Relaxed structures: Im-3m Nb(110) on Pnma SrZrO3(001)

6 cells of Nb(110) on 1 of SrZrO3(001), with [1-1-1] along [100]; the film is strained by +2.1% and +1.7% in the plane and −2.9% along its normal. The learned potential PET-MAD placed the film on the substrate, for up to three pairs of terminations. DFT then relaxed up to 6 Å on each side of the interface, with the rest of the substrate held and the rest of the film rigid, and the same atoms of each slab alone.

The interface (Nb30O42Sr14Zr14), relaxed in r2SCAN+rVV10:
100
Lattice="5.8258 0 0 0 8.203 0 0 0 43.2" pbc="T T F"
O 3.853 0.058 6.543
O 1.856 3.995 6.667
O 0.119 6.17 7.219
Sr 2.794 6.202 7.501
Sr 2.951 2.092 7.593
Zr 5.497 8.143 7.568
Zr 0.204 4.144 7.657
O 5.69 2.047 7.781
O 4.084 4.371 8.743
O 1.447 8.005 9.007
O 4.395 7.757 9.133
O 1.12 4.295 9.403
O 2.854 2.05 10.098
Sr 0.147 2.05 10.492
Zr 2.958 4.105 10.483
Sr 5.743 6.191 10.498
Zr 2.89 8.201 10.497
O 2.907 6.142 10.918
O 4.588 0.313 11.728
O 4.588 3.789 11.728
O 1.675 0.313 12.164
O 1.675 3.789 12.164
O 0.107 6.152 12.971
Zr 0 0 13.392
Sr 3.091 2.051 13.356
Zr 0 4.102 13.392
Sr 2.735 6.152 13.427
O 5.718 2.051 13.812
O 4.151 4.414 14.619
O 4.151 7.89 14.619
O 1.238 4.414 15.055
O 1.238 7.89 15.055
O 2.806 2.051 15.862
Sr 5.648 6.152 16.247
Zr 2.913 0 16.283
Sr 0.178 2.051 16.318
Zr 2.913 4.102 16.283
O 3.02 6.152 16.703
O 4.588 0.313 17.51
O 4.588 3.789 17.51
O 1.675 0.313 17.946
O 1.675 3.789 17.946
O 0.107 6.152 18.753
Sr 3.091 2.051 19.138
Zr 0 0 19.174
Zr 0 4.102 19.174
Sr 2.735 6.152 19.209
O 5.718 2.051 19.594
O 4.151 4.414 20.401
O 4.151 7.89 20.401
O 1.234 4.399 20.835
O 1.255 7.862 20.794
O 2.854 2.055 21.642
Zr 2.885 0.002 22.045
Sr 5.671 6.145 22.023
Sr 0.112 2.063 22.117
Zr 2.911 4.103 22.055
O 3.013 6.155 22.436
O 4.51 3.766 23.381
O 4.431 0.302 23.487
O 1.499 0.395 23.548
O 1.594 3.809 23.7
O 5.821 6.157 24.46
Sr 3.032 2.061 24.729
Sr 2.974 6.147 24.892
Zr 0.058 8.191 25.019
Zr 0.039 4.13 25.052
O 5.766 2.038 25.619
O 4.051 4.108 26.245
O 1.784 8.182 26.285
Nb 1.38 1.902 27.569
Nb 4.442 2.157 27.579
Nb 2.398 4.571 27.714
Nb 3.409 7.691 27.733
Nb 0.451 7.366 27.845
Nb 5.347 4.867 27.868
Nb 2.446 0.697 29.959
Nb 5.338 0.685 29.952
Nb 0.471 3.374 29.96
Nb 3.357 3.369 29.962
Nb 1.455 6.125 30.01
Nb 4.355 6.146 30.019
Nb 1.447 2.035 32.216
Nb 4.36 2.035 32.216
Nb 2.418 4.769 32.216
Nb 5.331 4.769 32.216
Nb 0.476 7.503 32.216
Nb 3.389 7.503 32.216
Nb 2.421 0.669 34.507
Nb 5.333 0.669 34.507
Nb 0.479 3.403 34.507
Nb 3.392 3.403 34.507
Nb 1.45 6.137 34.507
Nb 4.362 6.137 34.507
Nb 1.452 2.036 36.676
Nb 4.365 2.036 36.676
Nb 2.423 4.77 36.676
Nb 5.336 4.77 36.676
Nb 0.481 7.505 36.676
Nb 3.394 7.505 36.676

The strained slab of Im-3m Nb(110) alone (Nb30), relaxed in r2SCAN+rVV10:
30
Lattice="5.8258 0 0 0 8.203 0 0 0 22.4" pbc="T T F"
Nb 1.481 2.055 6.78
Nb 4.394 2.054 6.78
Nb 2.451 4.789 6.78
Nb 5.365 4.789 6.78
Nb 0.51 7.524 6.78
Nb 3.424 7.524 6.78
Nb 2.452 0.687 8.946
Nb 5.365 0.687 8.946
Nb 0.51 3.421 8.946
Nb 3.423 3.421 8.946
Nb 1.481 6.155 8.946
Nb 4.394 6.156 8.946
Nb 1.481 2.053 11.201
Nb 4.394 2.053 11.201
Nb 2.452 4.787 11.201
Nb 5.365 4.787 11.201
Nb 0.51 7.522 11.201
Nb 3.423 7.522 11.201
Nb 2.455 0.687 13.492
Nb 5.368 0.687 13.492
Nb 0.513 3.421 13.492
Nb 3.426 3.421 13.492
Nb 1.484 6.156 13.492
Nb 4.397 6.156 13.492
Nb 1.486 2.054 15.661
Nb 4.399 2.054 15.661
Nb 2.457 4.788 15.661
Nb 5.37 4.788 15.661
Nb 0.515 7.523 15.661
Nb 3.428 7.523 15.661

The interface (Nb30O42Sr14Zr14), relaxed in r2SCAN+rVV10:
100
Lattice="5.8258 0 0 0 8.203 0 0 0 43.2" pbc="T T F"
O 1.919 0.054 6.603
O 1.92 4.051 6.603
O 5.608 6.154 7.106
Sr 3.055 6.155 7.315
Sr 3.083 2.054 7.477
Zr 0.242 4.15 7.546
Zr 0.242 8.158 7.545
O 5.647 2.052 7.551
O 4.127 4.293 8.698
O 4.128 8.012 8.699
O 1.122 4.355 9.3
O 1.123 7.947 9.297
O 2.739 2.052 9.97
Zr 2.95 0.008 10.37
Sr 0.183 2.052 10.431
Zr 2.95 4.094 10.371
Sr 5.63 6.154 10.404
O 3.033 6.153 10.78
O 4.588 0.313 11.623
O 4.588 3.789 11.623
O 1.675 0.313 12.059
O 1.675 3.789 12.059
O 0.107 6.152 12.866
Zr 0 0 13.286
Sr 3.091 2.051 13.251
Zr 0 4.102 13.286
Sr 2.735 6.152 13.322
O 5.718 2.051 13.707
O 4.151 4.414 14.514
O 4.151 7.89 14.514
O 1.238 4.414 14.95
O 1.238 7.89 14.95
O 2.806 2.051 15.757
Sr 5.648 6.152 16.142
Zr 2.913 0 16.177
Sr 0.178 2.051 16.213
Zr 2.913 4.102 16.177
O 3.02 6.152 16.598
O 4.588 0.313 17.405
O 4.588 3.789 17.405
O 1.675 0.313 17.841
O 1.675 3.789 17.841
O 0.107 6.152 18.648
Sr 3.091 2.051 19.033
Zr 0 0 19.068
Zr 0 4.102 19.068
Sr 2.735 6.152 19.104
O 5.718 2.051 19.489
O 4.151 4.414 20.296
O 4.151 7.89 20.296
O 1.24 4.409 20.713
O 1.238 7.892 20.724
O 2.721 2.05 21.605
Sr 5.689 6.133 21.934
Zr 2.914 8.188 21.942
Sr 0.129 2.088 22.003
Zr 2.917 4.115 21.956
O 3.092 6.158 22.273
O 4.52 0.419 23.242
O 4.516 3.726 23.233
O 1.647 0.071 23.648
O 1.62 4.025 23.624
O 5.505 6.161 24.368
Sr 2.955 2.054 24.607
Sr 2.995 6.107 24.737
Zr 5.808 8.191 24.879
Zr 5.809 4.161 24.962
O 0.262 2.072 25.257
O 4.041 0.015 26.134
O 3.975 3.891 26.054
Nb 0.738 2.118 27.449
Nb 3.502 2.243 27.684
Nb 1.487 4.989 27.719
Nb 5.428 7.596 27.736
Nb 2.509 7.769 27.662
Nb 4.54 4.92 27.781
Nb 1.623 0.796 29.912
Nb 4.534 0.815 29.918
Nb 2.581 3.511 29.912
Nb 5.512 3.514 29.913
Nb 0.656 6.256 29.954
Nb 3.553 6.297 29.982
Nb 0.673 2.129 32.164
Nb 3.586 2.129 32.164
Nb 1.644 4.863 32.164
Nb 4.557 4.863 32.164
Nb 2.615 7.598 32.164
Nb 5.528 7.598 32.164
Nb 1.646 0.763 34.455
Nb 4.559 0.763 34.455
Nb 2.617 3.497 34.455
Nb 5.53 3.497 34.455
Nb 0.675 6.231 34.455
Nb 3.588 6.231 34.455
Nb 0.678 2.13 36.623
Nb 3.591 2.13 36.623
Nb 1.649 4.864 36.623
Nb 4.562 4.864 36.623
Nb 2.62 7.599 36.623
Nb 5.533 7.599 36.623
